Relaxed structures from a DFT study of these cases:
- an O vacancy with added SH near the interface of amorphous Al2O3 on amorphous InGaZnO4
- an O vacancy near the interface of amorphous Al2O3 on amorphous InGaZnO4

They can include metastable forms and reference structures, such as a clean host or a free molecule. Learned potentials proposed many of the starting structures, and made any amorphous part.

A periodic cell (Al52Ga20HIn20O157SZn20, charge +3), relaxed in r2SCAN:
271
Lattice="11 0 0 0 11 0 0 0 25.6374" pbc="T T T"
O 7.553 9.479 0.237
Ga 8.299 3.737 0.314
O 0.258 9.917 0.259
In 2.576 3.944 0.515
Zn 6.967 0.258 0.724
Zn 3.556 0.529 0.695
O 5.674 7.189 0.664
In 9.389 9.084 1.042
Ga 5.695 5.304 1.064
O 8.964 5.318 1.085
In 3.562 7.494 1.119
O 5.854 3.244 1.179
In 10.935 6.14 1.158
O 1.381 7.718 1.175
O 3.843 5.363 1.392
O 9.095 2.655 1.622
O 3.104 2.182 1.688
Zn 10.994 2.909 1.654
O 3.282 9.884 1.723
O 0.418 0.977 1.761
Zn 1.414 9.638 1.856
O 0.924 4.497 2.193
O 5.789 0.292 2.406
O 8.719 10.637 2.425
O 9.588 7.545 2.538
Ga 5.72 2.132 2.559
O 6.382 5.595 2.865
Zn 8.417 5.816 2.913
Ga 10.292 0.342 3.039
O 4.264 7.724 3.125
Ga 2.812 2.038 3.47
Zn 8.811 2.92 3.495
O 0.295 9.738 3.482
In 4.205 9.911 3.582
O 7.098 2.163 3.813
O 0.983 6.726 3.781
O 4.556 2.733 3.899
Zn 4.914 4.747 3.896
Ga 1.285 4.886 3.991
Ga 10.645 7.983 3.985
In 7.312 10.939 4.095
O 1.576 3.024 4.342
O 9.347 4.585 4.25
Zn 2.815 7.137 4.26
In 6.015 7.357 4.287
O 2.88 0.467 4.459
O 10.039 1.478 4.467
O 3.159 5.212 4.602
O 5.947 9.429 4.571
O 7.901 6.95 5.021
Zn 1.441 10.131 5.008
O 2.873 8.862 5.131
Ga 5.793 2.511 5.423
O 8.676 10.041 5.45
O 6.152 4.336 5.498
Zn 0.116 2.919 5.633
O 10.631 8.168 5.801
O 6.637 0.976 5.928
In 8.259 5.039 5.934
O 0.82 4.884 5.958
O 5.024 6.865 6.125
In 9.7 0.526 6.41
In 2.783 4.104 6.415
Zn 2.841 0.943 6.552
O 4.207 2.421 6.557
In 8.62 8.255 6.601
Zn 0.246 6.535 6.713
O 0.715 10.745 6.697
In 3.81 8.3 6.91
O 9.765 2.587 7.039
O 1.578 2.46 7.114
O 4.129 10.467 7.246
Zn 5.654 5.395 7.274
O 9.362 6.326 7.379
O 1.71 7.659 7.609
In 6.337 10.837 7.582
O 7.417 4.405 7.771
O 7.003 8.865 7.832
Ga 0.753 9.266 7.81
O 8.408 0.414 8.114
O 4.027 4.524 8.117
In 8.079 2.544 8.475
Ga 4.387 2.633 8.473
O 6.059 1.813 8.606
O 10.086 9.052 8.624
In 0.252 2.978 8.683
Zn 8.519 5.515 8.995
O 4.091 8.352 9.023
Ga 3.764 10.311 9.089
O 5.932 6.145 9.194
O 3.301 1.233 9.276
O 1.894 9.789 9.263
O 9.469 3.819 9.594
Zn 2.264 7.598 9.588
In 6.21 8.148 9.613
O 10.809 1.226 9.748
O 1.706 3.81 9.947
O 5.534 10.347 9.899
In 9.277 10.879 9.938
Zn 1.488 0.449 10.086
Ga 4.655 5.168 10.054
Ga 10.022 7.907 10.122
O 8.358 7.073 10.205
O 4.559 3.323 10.346
O 0.531 6.907 10.364
Zn 6.044 1.374 10.523
O 8.005 1.503 10.583
O 3.276 6.25 10.78
Ga 2.894 2.741 10.968
O 9.811 9.387 11.293
In 1.096 5.198 11.47
In 9.286 2.812 11.578
O 2.107 1.251 11.707
O 5.816 5.512 11.838
O 3.147 9.12 11.833
Zn 4.793 10.189 11.844
Zn 7.806 6.298 11.957
Ga 4.073 7.427 11.999
O 5.724 8.352 12.004
O 5.143 1.018 12.168
O 0.034 3.557 12.26
O 8.471 4.582 12.423
O 2.713 3.904 12.539
O 10.025 1.111 12.854
Ga 0.85 1.268 13.043
S 5.725 4.26 12.986
Ga 9.756 8.987 13.102
H 2.222 3.342 13.199
O 8.223 7.866 13.154
Ga 2.096 9.238 13.323
O 0.508 8.245 13.386
Ga 6.101 1.316 13.645
O 0.659 5.571 13.565
O 3.434 6.93 13.582
Zn 3.783 4.987 13.802
Ga 6.615 8.539 13.762
O 7.649 2.239 13.896
Al 7.929 4.079 14.02
O 1.438 10.804 14.002
Al 0.082 3.985 14.061
O 6.39 10.364 14.153
O 1.18 2.587 14.267
Al 0.634 6.938 14.61
O 9.501 9.947 14.614
O 9.502 3.722 14.849
In 9.287 1.079 14.867
O 7.536 5.575 14.994
O 3.051 9.148 14.968
O 5.755 7.639 15.207
O 5.341 1.437 15.371
Al 3.631 7.482 15.399
O 4.138 5.724 15.649
O 10.194 7.221 15.555
O 1.945 6.749 15.725
Al 2 10.421 15.731
O 3.116 3.465 15.778
Al 5.891 5.732 15.795
Al 6.224 10.954 15.864
Al 1.442 2.518 16.079
O 0.688 4.265 16.064
Al 8.654 6.494 16.086
Al 9.855 8.968 16.064
Al 2.417 5.07 16.227
O 7.887 0.293 16.319
O 2.335 1.027 16.295
O 10.614 1.871 16.42
Al 4.624 2.756 16.392
O 8.214 8.252 16.386
O 0.488 9.647 16.395
O 5.887 4.037 16.552
Al 9.879 3.558 16.7
O 5.509 9.711 16.823
Al 6.545 8.217 16.965
O 8.963 5.119 17.176
O 8.153 2.777 17.267
O 6.685 6.38 17.334
O 3.916 7.68 17.33
Al 7.325 4.286 17.586
O 2.74 10.146 17.617
Al 7.95 1.152 17.866
O 4.34 1.986 17.93
Al 4.189 9.296 17.92
O 2.51 5.213 17.959
O 1.576 2.595 18.062
Al 0.983 9.575 18.116
Al 2.67 1.073 18.155
Al 2.746 6.88 18.431
O 10.357 3.498 18.522
O 6.49 0.516 18.636
O 1.387 7.951 18.614
O 10.203 9.093 18.595
Al 10.94 1.784 18.709
Al 1.158 4.296 18.742
O 6.745 8.477 18.734
O 0.932 0.211 18.843
O 9.383 0.812 18.809
O 0.119 5.742 18.918
Al 9.462 5.039 19.244
Al 7.21 6.76 19.168
O 7.463 4.731 19.298
O 8.946 6.823 19.333
Al 10.699 7.433 19.318
Al 5.145 1.512 19.488
O 4.556 9.331 19.674
Al 9.493 10.285 19.701
Al 6.389 9.94 19.839
O 3.392 0.867 19.86
O 3.475 6.734 20.02
O 1.884 4.24 20.415
O 5.959 6.372 20.367
O 0.492 1.914 20.473
O 6.015 2.792 20.468
O 8.001 10.174 20.538
Al 0.991 0.192 20.758
Al 6.156 4.609 20.811
Al 4.862 7.744 20.812
O 5.593 0.345 20.893
O 2.086 9.766 20.872
O 9.776 4.7 20.965
O 0.115 7.471 21.041
Al 3.779 10.473 20.983
Al 2.961 5.469 21.133
O 10.464 10.366 21.117
Al 1.309 2.988 21.542
O 6.222 8.77 21.481
O 4.395 4.556 21.666
Al 6.614 1.652 21.846
Al 1.674 8.177 21.811
Al 0.065 5.777 21.855
O 3.619 8.263 22.05
O 1.833 6.286 22.212
Al 7.605 9.615 22.175
O 8.277 2.336 22.272
O 7.197 4.849 22.312
Al 8.88 4.188 22.418
O 2.707 2.449 22.539
O 1.01 0.482 22.565
O 0.434 3.976 22.671
O 3.888 10.946 22.784
Al 10.618 10.244 22.91
O 7.001 0.102 23.039
Al 4.156 3.361 22.951
O 9.075 9.077 23.022
O 9.782 5.927 23.118
O 5.619 2.385 23.154
Al 2.483 0.847 23.344
O 0.786 8.869 23.306
O 5.029 6.449 23.602
Al 6.583 5.761 23.712
Al 4.143 7.917 23.677
Al 9.278 7.454 23.783
Al 5.364 10.839 23.78
Al 8.709 1.714 23.893
O 10.01 0.536 24.217
O 9.323 3.53 24.233
O 7.578 7.167 24.213
O 5.357 9.132 24.274
Al 0.104 3.941 24.364
O 4.067 3.479 24.717
O 2.837 8.062 24.824
O 2.152 0.515 25
Al 5.724 2.647 25.039
Al 1.046 8.398 25.039
O 6.694 4.61 25.099
O 7.509 1.953 25.208
O 1.01 5.16 25.232
O 10.273 7.659 25.247
Al 6.547 8.219 25.215
O 5.209 0.812 25.276
O 0.617 2.587 25.374
Al 0.447 0.752 25.522

A periodic cell (Al52Ga20HIn20O157SZn20, charge +3), relaxed in r2SCAN:
271
Lattice="11 0 0 0 11 0 0 0 25.6374" pbc="T T T"
Ga 8.295 3.763 0.32
O 7.563 9.491 0.253
O 0.265 9.928 0.277
In 2.586 3.965 0.507
Zn 6.944 0.27 0.679
Zn 3.547 0.537 0.684
O 5.681 7.202 0.663
Ga 5.701 5.32 1.073
O 8.966 5.338 1.109
In 3.567 7.515 1.11
In 9.4 9.091 1.067
O 5.864 3.256 1.178
In 10.94 6.154 1.173
O 1.383 7.726 1.176
O 3.848 5.383 1.387
O 9.099 2.667 1.609
Zn 10.999 2.921 1.648
O 3.326 9.836 1.641
O 3.111 2.209 1.653
O 0.438 0.995 1.77
Zn 1.451 9.646 1.865
O 0.926 4.503 2.212
O 5.822 0.297 2.377
O 8.783 10.622 2.473
Ga 5.753 2.135 2.556
O 9.628 7.562 2.576
O 6.394 5.595 2.876
Zn 8.443 5.833 2.948
Ga 10.355 0.335 3.072
O 4.278 7.724 3.127
Ga 2.826 2.035 3.437
Zn 8.82 2.909 3.482
O 0.373 9.754 3.525
In 4.267 9.908 3.514
O 7.12 2.146 3.816
O 1.017 6.741 3.811
O 4.57 2.73 3.888
Zn 4.931 4.741 3.906
Ga 1.324 4.894 3.995
Ga 10.704 8.018 4.017
In 7.356 10.941 4.094
O 2.936 0.408 4.248
O 9.348 4.558 4.271
Zn 2.844 7.159 4.295
In 6.029 7.353 4.289
O 1.638 3.025 4.382
O 10.078 1.476 4.493
O 5.999 9.423 4.537
O 3.186 5.224 4.62
O 7.915 6.924 5.026
Zn 1.587 10.226 5.012
O 2.934 8.867 5.179
Ga 5.737 2.469 5.437
O 6.126 4.292 5.52
O 8.693 10.046 5.5
Zn 0.091 2.949 5.619
O 10.653 8.179 5.847
O 6.622 0.957 5.918
O 0.823 4.871 5.939
In 8.236 5.001 5.939
O 5.077 6.864 6.148
In 9.752 0.52 6.441
In 2.782 4.036 6.382
O 4.155 2.336 6.587
In 8.623 8.235 6.612
Zn 0.239 6.503 6.699
O 0.821 10.753 6.738
In 3.852 8.278 6.95
Zn 2.719 0.902 7.038
O 9.737 2.586 7.048
O 1.512 2.495 7.164
Zn 5.648 5.375 7.287
O 9.357 6.296 7.379
O 4.173 10.389 7.373
In 6.344 10.792 7.545
O 1.734 7.601 7.604
O 7.401 4.37 7.779
Ga 0.779 9.209 7.78
O 7.009 8.838 7.875
O 8.408 0.391 8.114
O 4.022 4.492 8.108
In 8.058 2.513 8.485
Ga 4.405 2.606 8.493
O 6.048 1.74 8.629
O 10.108 9.043 8.606
In 0.201 3 8.713
Zn 8.493 5.494 8.986
O 4.109 8.264 9.095
O 3.243 1.153 9.166
O 5.93 6.096 9.224
Ga 3.815 10.198 9.243
O 1.906 9.705 9.295
O 9.43 3.809 9.629
Zn 2.248 7.517 9.552
O 10.831 1.192 9.704
In 6.236 8.105 9.67
In 9.288 10.873 9.935
O 1.666 3.828 9.969
Ga 4.615 5.128 10.038
Zn 1.486 0.384 10.079
Ga 10.022 7.909 10.101
O 5.535 10.268 10.095
O 8.358 7.075 10.172
O 4.486 3.281 10.335
O 0.514 6.895 10.364
Zn 6.082 1.214 10.523
O 8.023 1.489 10.586
O 3.257 6.225 10.825
Ga 2.837 2.749 10.982
O 9.811 9.375 11.288
In 1.065 5.206 11.479
In 9.245 2.826 11.622
O 2.062 1.251 11.684
O 5.864 5.224 11.727
Zn 7.793 6.299 11.891
Ga 4.033 7.521 11.936
O 3.292 9.27 11.905
O 5.815 8.068 11.964
O 5.141 1.167 12.171
Zn 5.014 10.25 12.237
O 10.99 3.609 12.296
O 8.441 4.618 12.432
O 2.717 3.873 12.559
O 10.016 1.128 12.852
Ga 0.841 1.259 13.056
S 5.662 4.421 13.141
Ga 9.775 8.974 13.096
H 2.242 3.308 13.238
O 8.29 7.795 13.155
Ga 2.144 9.247 13.344
O 0.538 8.255 13.389
Ga 5.883 2.083 13.511
O 0.781 5.577 13.6
O 3.399 7.064 13.56
Zn 3.608 5.137 13.747
Ga 6.643 8.362 13.741
O 7.666 2.369 13.871
O 6.19 10.137 13.946
O 1.434 10.804 14.007
Al 0.13 4.01 14.092
Al 8.014 4.168 14.061
O 1.203 2.591 14.26
Al 0.653 6.96 14.629
O 9.497 9.949 14.599
In 9.229 1.09 14.83
O 9.549 3.803 14.867
O 7.539 5.609 15.032
O 3.064 9.19 15.006
O 5.275 1.527 15.213
O 5.75 7.602 15.229
Al 3.635 7.522 15.422
Al 6.11 10.95 15.547
O 4.113 5.741 15.611
O 10.197 7.219 15.562
Al 1.986 10.439 15.742
O 3.102 3.48 15.8
Al 5.873 5.762 15.829
O 1.952 6.786 15.758
Al 9.864 8.973 16.048
Al 1.441 2.53 16.083
O 0.703 4.28 16.07
Al 8.651 6.513 16.136
O 7.734 0.331 16.161
Al 2.42 5.088 16.244
O 2.333 1.041 16.297
O 10.597 1.882 16.374
Al 4.602 2.762 16.387
O 8.222 8.279 16.381
O 0.484 9.655 16.399
O 5.865 4.056 16.554
Al 9.869 3.559 16.703
O 5.5 9.781 16.724
Al 6.544 8.282 16.935
O 8.132 2.759 17.223
O 8.949 5.112 17.194
O 6.692 6.418 17.341
O 3.942 7.713 17.331
Al 7.318 4.264 17.591
O 2.735 10.16 17.627
Al 7.885 1.108 17.766
O 4.345 1.972 17.913
Al 4.221 9.352 17.887
O 2.514 5.235 17.973
O 1.558 2.603 18.057
Al 0.981 9.579 18.125
Al 2.659 1.082 18.159
Al 2.762 6.91 18.429
O 10.334 3.492 18.516
O 6.482 0.512 18.649
O 1.385 7.952 18.608
O 10.203 9.092 18.595
O 9.347 0.777 18.706
Al 10.907 1.781 18.699
Al 1.149 4.306 18.741
O 6.726 8.526 18.703
O 0.914 0.223 18.836
O 0.097 5.744 18.9
Al 7.193 6.798 19.145
Al 9.44 5.047 19.239
O 7.452 4.726 19.294
O 8.929 6.838 19.315
Al 10.693 7.436 19.311
Al 5.143 1.519 19.486
O 4.55 9.357 19.657
Al 9.475 10.295 19.678
Al 6.38 9.971 19.836
O 3.379 0.889 19.86
O 3.474 6.752 20.022
O 5.957 6.393 20.348
O 1.867 4.253 20.413
O 0.463 1.928 20.462
O 6.007 2.805 20.462
O 7.994 10.19 20.534
Al 0.975 0.206 20.749
Al 6.154 4.626 20.801
Al 4.856 7.763 20.805
O 5.579 0.361 20.898
O 2.069 9.778 20.859
O 9.766 4.718 20.96
O 0.108 7.478 21.033
Al 3.764 10.483 20.976
Al 2.953 5.481 21.127
O 10.444 10.39 21.102
Al 1.289 2.995 21.538
O 6.217 8.785 21.469
O 4.389 4.571 21.652
Al 6.611 1.667 21.843
Al 1.665 8.191 21.809
Al 0.058 5.79 21.855
O 3.614 8.292 22.042
O 1.828 6.3 22.209
Al 7.599 9.628 22.169
O 8.275 2.352 22.273
O 7.191 4.868 22.306
Al 8.874 4.205 22.418
O 2.696 2.467 22.533
O 0.998 0.502 22.551
O 0.419 3.987 22.67
O 3.871 10.958 22.776
Al 4.151 3.376 22.938
Al 10.606 10.261 22.9
O 6.992 0.113 23.032
O 9.069 9.092 23.015
O 5.615 2.403 23.145
O 9.777 5.946 23.117
Al 2.47 0.864 23.336
O 0.774 8.888 23.303
O 5.027 6.467 23.582
Al 6.579 5.78 23.709
Al 4.138 7.933 23.669
Al 9.276 7.473 23.786
Al 5.351 10.853 23.765
Al 8.711 1.734 23.895
O 10.006 0.546 24.215
O 9.315 3.551 24.236
O 7.574 7.186 24.21
O 5.355 9.147 24.272
Al 0.098 3.95 24.366
O 4.071 3.505 24.704
O 2.825 8.057 24.807
O 2.142 0.526 24.99
Al 5.721 2.666 25.032
Al 1.043 8.413 25.04
O 6.696 4.631 25.1
O 7.503 1.966 25.2
O 1.003 5.164 25.241
Al 6.551 8.239 25.218
O 5.197 0.831 25.257
O 10.27 7.675 25.252
O 0.603 2.592 25.37
Al 0.443 0.759 25.527

A periodic cell (Al52Ga20HIn20O157SZn20, charge +1), relaxed in r2SCAN:
271
Lattice="11 0 0 0 11 0 0 0 25.6374" pbc="T T T"
O 7.579 9.491 0.222
O 0.282 9.924 0.247
Ga 8.302 3.759 0.324
In 2.576 3.95 0.509
Zn 6.977 0.267 0.712
Zn 3.569 0.54 0.698
O 5.702 7.192 0.663
Ga 5.694 5.305 1.076
O 8.97 5.335 1.103
In 3.574 7.514 1.094
In 9.413 9.097 1.052
O 5.856 3.236 1.179
In 10.95 6.151 1.184
O 1.39 7.728 1.151
O 3.842 5.385 1.336
O 9.09 2.664 1.611
O 3.336 9.825 1.62
O 3.097 2.203 1.657
Zn 10.991 2.899 1.656
O 0.415 0.976 1.754
Zn 1.46 9.653 1.854
O 0.931 4.479 2.185
O 5.816 0.296 2.361
O 8.769 10.63 2.435
O 9.63 7.556 2.536
Ga 5.767 2.128 2.576
O 6.384 5.562 2.863
Zn 8.436 5.827 2.954
Ga 10.344 0.315 3.079
O 4.273 7.701 3.097
Ga 2.822 2.026 3.448
Zn 8.834 2.89 3.503
O 0.371 9.739 3.496
In 4.242 9.882 3.52
O 1.024 6.715 3.72
O 7.135 2.119 3.826
O 4.571 2.696 3.899
Zn 4.946 4.711 3.943
Ga 1.305 4.872 3.984
Ga 10.716 7.99 3.975
In 7.347 10.936 4.11
O 2.895 0.379 4.212
O 1.593 3.004 4.35
O 9.358 4.559 4.25
Zn 2.853 7.112 4.279
In 6.021 7.332 4.268
O 10.073 1.473 4.481
O 6.007 9.396 4.471
O 3.171 5.18 4.576
O 7.914 6.893 4.976
Zn 1.563 10.194 5.038
O 2.912 8.834 5.125
O 8.738 10.06 5.44
Ga 5.711 2.45 5.492
O 6.143 4.268 5.51
Zn 0.111 2.934 5.651
O 10.63 8.132 5.778
O 6.581 0.919 5.936
O 0.823 4.902 5.919
In 8.274 4.993 5.946
O 5 6.831 6.068
In 2.768 4.063 6.403
In 9.73 0.537 6.458
O 4.149 2.37 6.602
In 8.632 8.239 6.556
Zn 0.25 6.534 6.736
O 0.776 10.754 6.723
In 3.837 8.277 6.927
Zn 2.748 0.937 7.04
O 9.726 2.613 7.035
O 1.496 2.506 7.155
Zn 5.626 5.367 7.26
O 4.115 10.388 7.266
O 9.362 6.31 7.383
O 1.701 7.686 7.606
In 6.325 10.816 7.632
O 7.006 8.813 7.744
O 7.421 4.383 7.752
Ga 0.771 9.3 7.88
O 8.406 0.411 8.126
O 3.976 4.535 8.068
In 8.062 2.537 8.505
Ga 4.381 2.704 8.57
O 10.072 9.063 8.617
O 6.047 1.874 8.658
In 0.204 3.025 8.749
Zn 8.47 5.502 8.995
O 4.149 8.322 9.049
O 3.302 1.15 9.088
O 5.905 6.127 9.089
Ga 3.839 10.223 9.164
O 1.914 9.77 9.334
O 10.915 1.141 9.607
O 9.407 3.808 9.643
Zn 2.174 7.61 9.568
In 6.287 8.125 9.592
O 5.67 10.356 9.755
O 1.621 3.906 9.965
In 9.34 10.9 9.958
Zn 1.637 0.538 10.104
Ga 4.609 5.317 10.118
Ga 9.906 7.897 10.104
O 8.247 7.058 10.196
O 0.401 6.915 10.339
O 4.464 3.445 10.376
Zn 6.109 1.204 10.518
O 8.054 1.476 10.589
O 3.129 6.403 10.719
Ga 2.816 3.061 11.179
O 9.708 9.35 11.291
In 1.038 5.306 11.53
O 2.196 1.415 11.697
In 9.208 2.82 11.676
O 5.439 6.027 11.745
Ga 4.212 7.569 11.838
O 3.311 9.317 11.829
Zn 7.466 6.228 11.925
O 5.882 8.542 11.974
O 5.254 1.092 12.201
O 10.977 3.583 12.279
Zn 4.986 10.259 12.335
O 8.239 4.554 12.412
O 2.629 4.259 12.543
O 10.125 1.053 12.79
Ga 0.941 1.298 13.025
Ga 9.753 8.906 13.082
Zn 4.004 5.335 13.227
O 8.278 7.707 13.197
Ga 2.224 9.162 13.31
O 0.542 8.278 13.391
O 3.437 7.224 13.49
O 0.47 5.635 13.602
Ga 6.016 1.779 13.676
O 7.817 2.184 13.835
Ga 6.684 8.423 13.766
S 5.556 3.906 13.866
O 1.528 10.788 13.93
Al 0.116 3.984 14.05
Al 7.922 4.074 14.069
O 6.331 10.195 14.109
O 1.103 2.532 14.357
Al 0.595 6.988 14.627
O 9.485 9.893 14.586
In 9.333 1.01 14.783
H 3.084 3.21 14.801
O 9.523 3.787 14.878
O 3.096 9.201 15.034
O 7.528 5.541 15.088
O 5.751 7.565 15.228
O 5.401 1.352 15.431
Al 3.661 7.505 15.352
O 4.073 5.729 15.556
O 10.2 7.25 15.64
O 1.941 6.809 15.693
Al 1.972 10.437 15.667
Al 6.28 10.853 15.742
O 3.148 3.366 15.763
Al 5.825 5.641 15.805
Al 1.28 2.459 16.148
O 0.755 4.262 16.087
Al 2.425 5.126 16.136
Al 8.649 6.5 16.111
Al 9.823 8.985 16.084
O 7.915 0.268 16.284
O 2.258 1.018 16.312
Al 4.753 2.708 16.413
O 8.182 8.253 16.394
O 0.468 9.691 16.381
O 10.528 1.869 16.465
Al 9.789 3.555 16.708
O 5.774 4.086 16.841
O 5.542 9.704 16.82
Al 6.508 8.17 16.963
O 8.967 5.142 17.237
O 8.087 2.813 17.262
O 3.944 7.686 17.322
O 6.686 6.358 17.384
Al 7.305 4.351 17.661
O 2.742 10.168 17.66
Al 7.932 1.155 17.815
O 4.305 1.958 17.924
O 2.532 5.211 17.889
Al 4.199 9.315 17.888
O 1.552 2.587 18.068
Al 0.99 9.592 18.093
Al 2.655 1.057 18.154
Al 2.754 6.883 18.384
O 10.342 3.506 18.521
O 6.493 0.534 18.64
O 1.39 7.958 18.577
O 10.202 9.106 18.578
Al 10.907 1.795 18.734
Al 1.166 4.312 18.683
O 6.742 8.48 18.741
O 9.349 0.831 18.808
O 0.902 0.217 18.852
O 0.136 5.754 18.91
Al 9.476 5.056 19.247
Al 7.223 6.784 19.189
Al 10.714 7.447 19.3
O 7.501 4.746 19.371
O 8.963 6.845 19.356
Al 5.135 1.52 19.48
O 4.558 9.349 19.658
Al 9.491 10.3 19.687
Al 6.391 9.959 19.814
O 3.367 0.888 19.88
O 3.475 6.739 19.983
O 1.896 4.244 20.372
O 5.96 6.383 20.375
O 0.476 1.922 20.488
O 6.007 2.803 20.461
O 8.001 10.175 20.527
Al 0.993 0.196 20.755
Al 6.166 4.62 20.815
Al 4.861 7.761 20.779
O 5.585 0.355 20.885
O 2.087 9.767 20.867
O 9.801 4.706 20.967
O 0.131 7.482 21.024
Al 3.778 10.482 20.971
Al 2.967 5.476 21.098
O 10.459 10.377 21.11
Al 1.321 3.009 21.519
O 6.216 8.78 21.475
O 4.394 4.567 21.654
Al 6.613 1.659 21.837
Al 0.076 5.791 21.848
Al 1.682 8.182 21.802
O 3.626 8.256 22.032
O 1.844 6.287 22.189
Al 7.602 9.62 22.162
O 8.28 2.344 22.263
O 7.203 4.859 22.318
Al 8.885 4.201 22.412
O 2.713 2.454 22.52
O 1.018 0.473 22.562
O 0.464 3.993 22.668
O 3.888 10.943 22.776
Al 4.159 3.372 22.941
Al 10.619 10.248 22.902
O 6.995 0.106 23.022
O 9.073 9.084 23.01
O 5.626 2.403 23.142
O 9.792 5.946 23.108
Al 2.489 0.857 23.336
O 0.78 8.866 23.294
O 5.033 6.44 23.602
Al 6.589 5.766 23.722
Al 4.154 7.91 23.659
Al 9.285 7.467 23.783
Al 5.364 10.834 23.77
Al 8.719 1.733 23.888
O 10.011 0.542 24.204
O 9.326 3.549 24.218
O 7.585 7.174 24.206
O 5.367 9.127 24.265
Al 0.109 3.95 24.358
O 4.07 3.482 24.704
O 2.836 8.05 24.786
O 2.162 0.539 24.993
Al 5.725 2.648 25.036
Al 1.052 8.4 25.032
O 6.703 4.614 25.105
O 7.514 1.961 25.193
O 1.003 5.169 25.232
O 10.275 7.67 25.243
Al 6.564 8.229 25.218
O 5.211 0.818 25.251
O 0.603 2.589 25.362
Al 0.456 0.756 25.521
